Relaxed crystal structures

Pd4Pt2B (Fddd), relaxed in r2SCAN:
{"group": "Fddd", "origin": 2, "cell": {"a": 5.769, "b": 7.993, "c": 17.183}, "sites": [["Pd", "32h", 0.1171, 0.3744, 0.9601], ["Pt", "16f", 0.125, 0.3797, 0.125], ["B", "8a", 0.125, 0.125, 0.125]]}

LiPt2Al4 (P4/mmm), relaxed in r2SCAN:
{"group": "P4/mmm", "cell": {"a": 4.204, "c": 6.04}, "sites": [["Pt", "1a", 0, 0, 0], ["Pt", "1d", 0.5, 0.5, 0.5], ["Al", "4i", 0, 0.5, 0.2618], ["Li", "1c", 0.5, 0.5, 0]]}

Pt2Ag4Zn (I4/mmm), relaxed in r2SCAN:
{"group": "I4/mmm", "cell": {"a": 2.877, "c": 27.12}, "sites": [["Zn", "2a", 0, 0, 0], ["Pt", "4e", 0, 0, 0.4388], ["Ag", "4e", 0, 0, 0.1355], ["Ag", "4e", 0, 0, 0.2882]]}

Pt2Au4Zn (I4/mmm), relaxed in r2SCAN:
{"group": "I4/mmm", "cell": {"a": 2.89, "c": 27.176}, "sites": [["Zn", "2a", 0, 0, 0], ["Pt", "4e", 0, 0, 0.4393], ["Au", "4e", 0, 0, 0.1351], ["Au", "4e", 0, 0, 0.2884]]}

Pt2Cu4Zn (C2/m), relaxed in r2SCAN:
{"group": "C2/m", "cell": {"a": 8.165, "b": 3.823, "c": 5.859, "beta": 98.98}, "sites": [["Zn", "2a", 0, 0, 0], ["Pt", "4i", 0.296, 0, 0.8478], ["Cu", "4i", 0.5793, 0, 0.6981], ["Cu", "4i", 0.8621, 0, 0.569]]}

Pt2Au4Ga (I4/mmm), relaxed in r2SCAN:
{"group": "I4/mmm", "cell": {"a": 2.906, "c": 27.126}, "sites": [["Ga", "2a", 0, 0, 0], ["Pt", "4e", 0, 0, 0.4408], ["Au", "4e", 0, 0, 0.1357], ["Au", "4e", 0, 0, 0.2882]]}

Pt2Au4Al (I4/mmm), relaxed in r2SCAN:
{"group": "I4/mmm", "cell": {"a": 2.893, "c": 27.196}, "sites": [["Al", "2a", 0, 0, 0], ["Pt", "4e", 0, 0, 0.4421], ["Au", "4e", 0, 0, 0.1351], ["Au", "4e", 0, 0, 0.2884]]}

Pt2Al (I4/mmm), relaxed in r2SCAN:
{"group": "I4/mmm", "cell": {"a": 2.847, "c": 10.786}, "sites": [["Al", "2a", 0, 0, 0], ["Pt", "4e", 0, 0, 0.3498]]}

Pt2Ga (I4/mmm), relaxed in r2SCAN:
{"group": "I4/mmm", "cell": {"a": 2.873, "c": 10.776}, "sites": [["Ga", "2a", 0, 0, 0], ["Pt", "4e", 0, 0, 0.3476]]}

Pt2Au4Ge (I4/mmm), relaxed in r2SCAN:
{"group": "I4/mmm", "cell": {"a": 2.944, "c": 26.788}, "sites": [["Ge", "2a", 0, 0, 0], ["Pt", "4e", 0, 0, 0.4405], ["Au", "4e", 0, 0, 0.1365], ["Au", "4e", 0, 0, 0.2879]]}

Pt2Au4In (I4/mmm), relaxed in r2SCAN:
{"group": "I4/mmm", "cell": {"a": 2.984, "c": 27.031}, "sites": [["In", "2a", 0, 0, 0], ["Pt", "4e", 0, 0, 0.4317], ["Au", "4e", 0, 0, 0.1407], ["Au", "4e", 0, 0, 0.2865]]}

Pt2Ag4Ga (I4/mmm), relaxed in r2SCAN:
{"group": "I4/mmm", "cell": {"a": 2.894, "c": 27.081}, "sites": [["Ga", "2a", 0, 0, 0], ["Pt", "4e", 0, 0, 0.4403], ["Ag", "4e", 0, 0, 0.1361], ["Ag", "4e", 0, 0, 0.288]]}

Pt2Au4Ga (Cmmm), relaxed in r2SCAN:
{"group": "Cmmm", "cell": {"a": 3.939, "b": 29.038, "c": 4.034}, "sites": [["Pt", "2a", 0, 0, 0], ["Pt", "2c", 0.5, 0, 0.5], ["Ga", "4i", 0, 0.4382, 0], ["Pt", "4j", 0, 0.0678, 0.5], ["Au", "4i", 0, 0.1356, 0], ["Au", "4j", 0, 0.3619, 0.5], ["Au", "4i", 0, 0.286, 0], ["Au", "4j", 0, 0.2105, 0.5]]}

Pt2Au4Ga (P4/mmm), relaxed in r2SCAN:
{"group": "P4/mmm", "cell": {"a": 2.904, "c": 27.153}, "sites": [["Au", "1a", 0, 0, 0], ["Pt", "2h", 0.5, 0.5, 0.0759], ["Ga", "2g", 0, 0, 0.135], ["Pt", "2h", 0.5, 0.5, 0.1944], ["Au", "2g", 0, 0, 0.2709], ["Au", "2h", 0.5, 0.5, 0.3471], ["Au", "2g", 0, 0, 0.4235], ["Au", "1d", 0.5, 0.5, 0.5]]}
